Relaxed structures from a DFT study of an adlayer of Me-amd on Co(0001)

They can include metastable forms and reference structures, such as a clean host or a free molecule. Learned potentials proposed many of the starting structures, and made any amorphous part.

A slab (C12Co64H27N6, net moment 104.3 μB), relaxed in rev-vdW-DF2 with the first 32 atoms held:
109
Lattice="9.913 0 0 -4.9565 8.5849 0 0 0 25" pbc="T T F"
Co 0 1.431 6
Co 2.478 1.431 6
Co 4.957 1.431 6
Co 7.435 1.431 6
Co -1.239 3.577 6
Co 1.239 3.577 6
Co 3.717 3.577 6
Co 6.196 3.577 6
Co -2.478 5.723 6
Co 0 5.723 6
Co 2.478 5.723 6
Co 4.957 5.723 6
Co -3.717 7.87 6
Co -1.239 7.87 6
Co 1.239 7.87 6
Co 3.717 7.87 6
Co 1.239 0.715 8.001
Co 3.717 0.715 8.001
Co 6.196 0.715 8.001
Co 8.674 0.715 8.001
Co 0 2.862 8.001
Co 2.478 2.862 8.001
Co 4.957 2.862 8.001
Co 7.435 2.862 8.001
Co -1.239 5.008 8.001
Co 1.239 5.008 8.001
Co 3.717 5.008 8.001
Co 6.196 5.008 8.001
Co -2.478 7.154 8.001
Co 0 7.154 8.001
Co 2.478 7.154 8.001
Co 4.957 7.154 8.001
Co -0.01 1.423 10.011
Co -1.261 3.566 10.026
Co 1.254 3.563 10.035
Co 6.207 3.581 10.05
Co -2.492 5.712 10.025
Co 0.002 5.726 9.995
Co 2.503 5.717 10.046
Co -3.717 7.867 9.993
Co -1.237 7.892 10.033
Co 1.239 7.889 10.032
Co 3.719 7.877 10.013
Co 4.957 1.415 10.056
Co 7.442 1.422 10.081
Co 2.514 1.453 10.067
Co 3.683 3.598 10.064
Co 4.958 5.681 10.069
Co 1.245 0.707 11.895
Co -0.037 2.865 11.908
Co 4.897 2.896 11.902
Co -1.213 5.003 11.917
Co 1.227 5.026 11.922
Co 0.016 7.149 11.93
Co 4.966 7.146 11.904
Co -2.477 7.154 11.906
Co 2.455 7.179 11.927
Co 8.729 0.675 12.032
Co 3.7 0.687 12.115
Co 6.196 0.751 12.073
Co 7.404 2.823 12.058
Co 2.412 2.858 12.138
Co 6.247 5.027 12.087
Co 3.722 5.071 12.169
N 6.745 1.775 13.856
N 8.738 0.622 13.979
H 4.962 2.921 14.005
N 6.318 5.274 14.036
N 3.413 0.605 14.067
N 2.097 2.51 14.06
H -1.504 5.385 14.059
N 4.016 5.536 14.101
H -4.239 8.311 14.091
H -0.65 7.307 14.152
H 0.956 4.262 14.339
H 2.016 6.124 14.274
H 0.022 2.77 14.384
C 7.725 1.188 14.605
C 2.729 1.54 14.739
C 5.702 2.416 14.653
C 0.988 3.222 14.689
C -2.331 5.105 14.738
C 5.191 5.408 14.742
C 9.835 0.084 14.767
C -0.901 8.134 14.836
C 2.864 5.877 14.932
H -2.141 4.056 15.032
H 5.155 1.696 15.265
H 6.117 3.169 15.331
H 0.055 8.445 15.303
H 0.347 0.846 15.434
H 4.566 7.817 15.385
H 2.557 5.044 15.588
H -2.238 5.745 15.631
H 3.041 6.754 15.58
H -1.554 7.732 15.629
H 1.014 3.23 15.794
C 7.654 1.226 16.113
C 2.733 1.516 16.257
C 5.199 5.364 16.258
H 6.652 0.956 16.475
H 7.865 2.243 16.489
H 8.375 0.545 16.574
H 3.72 1.216 16.634
H 4.374 4.732 16.62
H 2.007 0.799 16.674
H 2.509 2.503 16.676
H 6.133 4.957 16.659
H 5.055 6.362 16.706

A slab (C12Co64H27N6, net moment 103.5 μB), relaxed in rev-vdW-DF2 with the first 32 atoms held:
109
Lattice="9.913 0 0 -4.9565 8.5849 0 0 0 25" pbc="T T F"
Co 0 1.431 6
Co 2.478 1.431 6
Co 4.957 1.431 6
Co 7.435 1.431 6
Co -1.239 3.577 6
Co 1.239 3.577 6
Co 3.717 3.577 6
Co 6.196 3.577 6
Co -2.478 5.723 6
Co 0 5.723 6
Co 2.478 5.723 6
Co 4.957 5.723 6
Co -3.717 7.87 6
Co -1.239 7.87 6
Co 1.239 7.87 6
Co 3.717 7.87 6
Co 1.239 0.715 8.001
Co 3.717 0.715 8.001
Co 6.196 0.715 8.001
Co 8.674 0.715 8.001
Co 0 2.862 8.001
Co 2.478 2.862 8.001
Co 4.957 2.862 8.001
Co 7.435 2.862 8.001
Co -1.239 5.008 8.001
Co 1.239 5.008 8.001
Co 3.717 5.008 8.001
Co 6.196 5.008 8.001
Co -2.478 7.154 8.001
Co 0 7.154 8.001
Co 2.478 7.154 8.001
Co 4.957 7.154 8.001
Co -0.012 1.429 10.031
Co 4.959 1.399 10.033
Co 7.435 1.435 10.026
Co -1.199 3.599 10.032
Co 3.696 3.556 10.021
Co 6.189 3.6 10.014
Co -0.013 5.725 10.012
Co 2.482 5.748 10.008
Co 4.968 5.713 10.019
Co -3.698 7.856 10.01
Co -1.259 7.874 10.026
Co 1.274 7.887 10.044
Co 2.475 1.441 10.068
Co 1.25 3.553 10.063
Co -2.489 5.706 10.092
Co 3.714 7.879 10.056
Co 4.957 2.854 11.898
Co 7.473 2.94 11.873
Co 1.231 5.002 11.902
Co 3.693 4.979 11.903
Co 0.048 7.218 11.882
Co 4.961 7.154 11.929
Co 1.184 0.653 11.964
Co 3.69 0.714 12.014
Co 8.627 0.728 12.031
Co 6.242 0.765 12.036
Co -2.46 7.124 12.038
Co 0.024 2.833 12.052
Co 6.116 4.994 12.094
Co -1.202 5.081 12.054
Co 2.503 7.083 12.079
Co 2.511 2.905 12.247
N 3.027 1.421 13.662
N 0.996 2.588 13.69
N 7.426 0.876 13.786
C 1.589 1.263 13.791
H 7.258 2.995 13.828
N -1.72 6.226 13.788
H -0.137 7.644 13.837
N 6.232 5.061 14.066
N 2.516 7.185 14.056
H 2.588 5.133 14.304
H 4.384 4.184 14.372
C 7.53 2.148 14.489
C -0.643 6.91 14.5
C -2.597 5.576 14.605
C 2.493 8.374 14.61
H 4.859 1.574 14.657
H 0.268 4.245 14.737
H -0.008 0.226 14.795
H -3.424 7.942 14.79
C 1.079 0.351 14.894
C 3.788 1.578 14.897
H 8.546 2.332 14.856
C 0.811 3.314 14.942
C 2.565 6.033 14.93
H 0.11 6.21 14.875
C 5.27 4.45 14.957
H 6.835 2.203 15.341
H -1.024 7.501 15.349
H 3.541 2.515 15.425
H 5.646 3.531 15.426
H 1.77 3.559 15.433
H 3.585 0.754 15.603
H 1.697 5.962 15.607
H 3.462 6.051 15.562
H 0.229 2.726 15.677
H 4.984 5.129 15.777
H 1.299 0.737 15.91
C -2.324 5.457 16.087
C 2.465 8.564 16.11
H -1.25 5.39 16.295
H 6.437 0.365 16.428
H 8.175 0.709 16.438
H 7.106 4.569 16.51
H -2.711 6.337 16.632
H 2.645 7.63 16.648

A slab (C12Co64H27N6, net moment 103.3 μB), relaxed in rev-vdW-DF2 with the first 32 atoms held:
109
Lattice="9.913 0 0 -4.9565 8.5849 0 0 0 25" pbc="T T F"
Co 0 1.431 6
Co 2.478 1.431 6
Co 4.957 1.431 6
Co 7.435 1.431 6
Co -1.239 3.577 6
Co 1.239 3.577 6
Co 3.717 3.577 6
Co 6.196 3.577 6
Co -2.478 5.723 6
Co 0 5.723 6
Co 2.478 5.723 6
Co 4.957 5.723 6
Co -3.717 7.87 6
Co -1.239 7.87 6
Co 1.239 7.87 6
Co 3.717 7.87 6
Co 1.239 0.715 8.001
Co 3.717 0.715 8.001
Co 6.196 0.715 8.001
Co 8.674 0.715 8.001
Co 0 2.862 8.001
Co 2.478 2.862 8.001
Co 4.957 2.862 8.001
Co 7.435 2.862 8.001
Co -1.239 5.008 8.001
Co 1.239 5.008 8.001
Co 3.717 5.008 8.001
Co 6.196 5.008 8.001
Co -2.478 7.154 8.001
Co 0 7.154 8.001
Co 2.478 7.154 8.001
Co 4.957 7.154 8.001
Co 2.457 1.412 10.004
Co 7.459 1.42 10.016
Co 4.961 1.461 9.998
Co 1.221 3.573 10.014
Co 3.736 3.588 10.004
Co 2.478 5.726 9.993
Co -3.727 7.871 10.041
Co -1.223 7.861 10.022
Co 1.215 7.869 10.017
Co 3.722 7.878 10.028
Co -0.015 1.414 10.086
Co -1.208 3.599 10.058
Co 6.196 3.586 10.059
Co -2.473 5.692 10.064
Co -0.023 5.746 10.078
Co 4.968 5.716 10.073
Co 3.731 0.762 11.89
Co 6.186 0.752 11.899
Co 7.472 2.844 11.915
Co 2.516 2.888 11.867
Co 1.247 4.999 11.929
Co 2.432 7.131 11.905
Co -2.454 7.178 11.914
Co 1.27 0.729 12.038
Co 0.056 2.794 12.043
Co 4.956 2.905 12.045
Co 3.655 5.001 12.004
Co 4.937 7.138 12
Co 8.618 0.657 12.085
Co -1.174 4.972 12.127
Co -0.013 7.208 12.108
Co 6.28 4.999 12.167
N 5.349 6.175 13.581
N 5.252 3.84 13.7
N 0.835 1.69 13.816
H 2.68 2.736 13.845
C 4.463 5.051 13.821
H 4.477 0.788 14.045
N -0.398 7.288 14.026
N 8.761 0.566 14.056
N -0.945 5.049 14.086
H 2.046 8.049 14.243
H -1.636 3.091 14.281
H -3.114 7.448 14.398
C 1.876 2.412 14.536
C -0.087 1.087 14.624
H 6.255 2.312 14.721
C -0.622 6.168 14.728
C -3.822 6.675 14.732
H 2.642 5.76 14.777
C -0.526 8.535 14.763
C 5.506 3.086 14.924
C -1.265 3.904 14.917
C 2.805 8.511 14.893
H 1.476 3.322 15.013
C 3.536 5.174 15.023
H -3.259 5.865 15.227
H 3.466 0.009 15.301
H 2.378 1.8 15.306
H 4.596 2.584 15.3
H 3.207 4.192 15.368
H 5.232 0.121 15.502
H 7.255 0.659 15.547
H -0.386 3.539 15.467
H 5.415 7.127 15.478
H 3.227 7.721 15.533
H 5.869 3.741 15.737
H -2.039 4.142 15.667
H 4.044 5.649 15.883
C 0.143 1.04 16.119
C -0.517 6.189 16.238
H 1.077 0.507 16.354
H 0.247 2.049 16.545
H 9.238 0.54 16.646
H -0.099 5.247 16.616
H 0.129 7.006 16.581
H -1.504 6.323 16.715

A slab (C16Co64H36N8, net moment 103.9 μB), relaxed in rev-vdW-DF2 with the first 32 atoms held:
124
Lattice="9.913 0 0 -4.9565 8.5849 0 0 0 25" pbc="T T F"
Co 0 1.431 6
Co 2.478 1.431 6
Co 4.957 1.431 6
Co 7.435 1.431 6
Co -1.239 3.577 6
Co 1.239 3.577 6
Co 3.717 3.577 6
Co 6.196 3.577 6
Co -2.478 5.723 6
Co 0 5.723 6
Co 2.478 5.723 6
Co 4.957 5.723 6
Co -3.717 7.87 6
Co -1.239 7.87 6
Co 1.239 7.87 6
Co 3.717 7.87 6
Co 1.239 0.715 8.001
Co 3.717 0.715 8.001
Co 6.196 0.715 8.001
Co 8.674 0.715 8.001
Co 0 2.862 8.001
Co 2.478 2.862 8.001
Co 4.957 2.862 8.001
Co 7.435 2.862 8.001
Co -1.239 5.008 8.001
Co 1.239 5.008 8.001
Co 3.717 5.008 8.001
Co 6.196 5.008 8.001
Co -2.478 7.154 8.001
Co 0 7.154 8.001
Co 2.478 7.154 8.001
Co 4.957 7.154 8.001
Co 0.002 1.394 10.03
Co 4.953 1.421 10.015
Co -1.25 3.579 10.015
Co 1.259 3.578 10.032
Co 3.687 3.598 10.03
Co 6.206 3.592 10.031
Co -2.477 5.686 10.03
Co 2.475 5.714 10.015
Co -3.728 7.872 10.015
Co -1.219 7.87 10.032
Co 1.209 7.89 10.03
Co 3.728 7.885 10.031
Co 7.456 1.422 10.057
Co 2.482 1.453 10.058
Co 0.003 5.745 10.058
Co 4.978 5.715 10.057
Co 0 2.793 11.857
Co 4.899 2.894 11.859
Co -2.478 7.086 11.857
Co 2.42 7.187 11.859
Co 1.305 0.67 11.996
Co 3.688 0.69 11.998
Co 6.188 0.794 11.995
Co 7.4 2.851 11.998
Co -1.173 4.962 11.997
Co 1.21 4.982 11.998
Co 3.71 5.087 11.995
Co 4.921 7.144 11.998
Co 8.715 0.707 12.11
Co 2.493 2.904 12.11
Co 6.237 4.999 12.109
Co 0.014 7.196 12.11
H 0.291 2.612 13.678
H 4.887 3.236 13.676
H -2.187 6.905 13.678
H 2.408 7.529 13.677
N 2.554 0.43 13.755
N 6.607 1.996 13.754
N 0.075 4.722 13.756
N 4.129 6.289 13.755
N 8.565 0.889 14.128
N 2.576 2.68 14.129
N 6.086 5.182 14.128
N 0.097 6.971 14.129
C 5.378 2.483 14.333
C -0.113 3.413 14.336
C 2.899 6.777 14.333
C -2.592 7.706 14.335
H 5.726 0.256 14.521
H 0.606 0.529 14.519
H 4.67 1.675 14.507
H -1.166 3.202 14.514
H 3.248 4.549 14.521
H -1.874 4.816 14.518
H 2.191 5.969 14.508
H -3.645 7.496 14.512
C 2.532 1.469 14.63
C 7.495 1.457 14.629
C 5.017 5.75 14.629
C 0.053 5.761 14.63
C -0.31 0.606 15.085
C 2.852 3.719 15.086
C -2.789 4.899 15.084
C 0.373 8.01 15.086
H 5.522 3.032 15.271
H 0.438 3.265 15.273
H 3.044 7.326 15.271
H -2.042 7.558 15.273
H 6.968 3.967 15.649
H 1.966 4.057 15.645
H -0.513 8.349 15.645
H 4.493 8.257 15.646
H -0.194 1.401 15.837
H 3.595 3.42 15.84
H -2.67 5.695 15.834
H 1.116 7.711 15.841
C 2.481 1.276 16.135
C 7.304 1.51 16.134
C 0.002 5.568 16.135
C 4.826 5.803 16.134
H 2.087 0.298 16.427
H 6.26 1.658 16.427
H -0.394 4.59 16.427
H 3.783 5.954 16.428
H 7.652 0.575 16.595
H 3.483 1.386 16.585
H 1.845 2.045 16.596
H 7.901 2.323 16.584
H 5.172 4.867 16.595
H 1.004 5.677 16.585
H -0.633 6.338 16.596
H 5.426 6.614 16.584

A slab (C16Co64H36N8, net moment 103.9 μB), relaxed in rev-vdW-DF2 with the first 32 atoms held:
124
Lattice="9.913 0 0 -4.9565 8.5849 0 0 0 25" pbc="T T F"
Co 0 1.431 6
Co 2.478 1.431 6
Co 4.957 1.431 6
Co 7.435 1.431 6
Co -1.239 3.577 6
Co 1.239 3.577 6
Co 3.717 3.577 6
Co 6.196 3.577 6
Co -2.478 5.723 6
Co 0 5.723 6
Co 2.478 5.723 6
Co 4.957 5.723 6
Co -3.717 7.87 6
Co -1.239 7.87 6
Co 1.239 7.87 6
Co 3.717 7.87 6
Co 1.239 0.715 8.001
Co 3.717 0.715 8.001
Co 6.196 0.715 8.001
Co 8.674 0.715 8.001
Co 0 2.862 8.001
Co 2.478 2.862 8.001
Co 4.957 2.862 8.001
Co 7.435 2.862 8.001
Co -1.239 5.008 8.001
Co 1.239 5.008 8.001
Co 3.717 5.008 8.001
Co 6.196 5.008 8.001
Co -2.478 7.154 8.001
Co 0 7.154 8.001
Co 2.478 7.154 8.001
Co 4.957 7.154 8.001
Co 0.001 1.394 10.03
Co 4.953 1.421 10.015
Co -1.25 3.579 10.015
Co 1.258 3.578 10.031
Co 3.687 3.598 10.03
Co 6.206 3.592 10.03
Co -2.477 5.686 10.03
Co 2.474 5.714 10.015
Co -3.728 7.872 10.015
Co -1.22 7.87 10.032
Co 1.208 7.89 10.031
Co 3.728 7.885 10.031
Co 7.456 1.422 10.058
Co 2.481 1.453 10.058
Co 0.003 5.746 10.059
Co 4.978 5.715 10.057
Co 0 2.794 11.858
Co 4.898 2.894 11.858
Co -2.479 7.085 11.858
Co 2.419 7.187 11.859
Co 1.305 0.67 11.997
Co 3.687 0.69 11.997
Co 6.187 0.794 11.996
Co 7.399 2.851 11.998
Co -1.174 4.961 11.998
Co 1.209 4.982 11.998
Co 3.709 5.088 11.995
Co 4.92 7.144 11.998
Co 8.715 0.707 12.111
Co 2.492 2.904 12.108
Co 6.235 4.999 12.108
Co 0.013 7.196 12.112
H 0.287 2.609 13.679
H 4.886 3.238 13.673
H -2.187 6.908 13.679
H 2.404 7.528 13.678
N 2.546 0.431 13.754
N 6.602 1.991 13.752
N 0.074 4.719 13.757
N 4.126 6.29 13.755
N 8.561 0.888 14.131
N 2.574 2.681 14.127
N 6.083 5.181 14.125
N 0.092 6.969 14.132
C 5.374 2.482 14.329
C -0.111 3.41 14.339
C 2.896 6.776 14.334
C -2.599 7.707 14.334
H 5.713 0.256 14.528
H 0.601 0.528 14.528
H 4.663 1.677 14.504
H -1.163 3.199 14.526
H 3.254 4.548 14.518
H -1.878 4.81 14.511
H 2.189 5.968 14.511
H -3.652 7.495 14.506
C 2.527 1.471 14.628
C 7.489 1.455 14.629
C 0.049 5.758 14.631
C 5.015 5.751 14.628
C -0.317 0.608 15.091
C 2.854 3.719 15.084
C -2.792 4.896 15.08
C 0.366 8.007 15.092
H 5.519 3.032 15.267
H 0.446 3.264 15.272
H 3.041 7.327 15.272
H -2.053 7.561 15.274
H 6.963 3.967 15.648
H 1.97 4.062 15.643
H -0.52 8.339 15.655
H 4.483 8.262 15.657
H -0.202 1.405 15.84
H 3.596 3.418 15.838
H -2.668 5.694 15.827
H 1.112 7.708 15.843
C 2.476 1.278 16.133
C 7.294 1.509 16.134
C -0.004 5.562 16.136
C 4.827 5.805 16.133
H 2.076 0.302 16.425
H 6.249 1.657 16.424
H -0.403 4.585 16.426
H 3.784 5.956 16.428
H 7.641 0.574 16.596
H 3.477 1.383 16.584
H 1.843 2.05 16.593
H 7.89 2.321 16.585
H 5.173 4.869 16.594
H 0.997 5.667 16.589
H -0.638 6.332 16.598
H 5.427 6.616 16.582
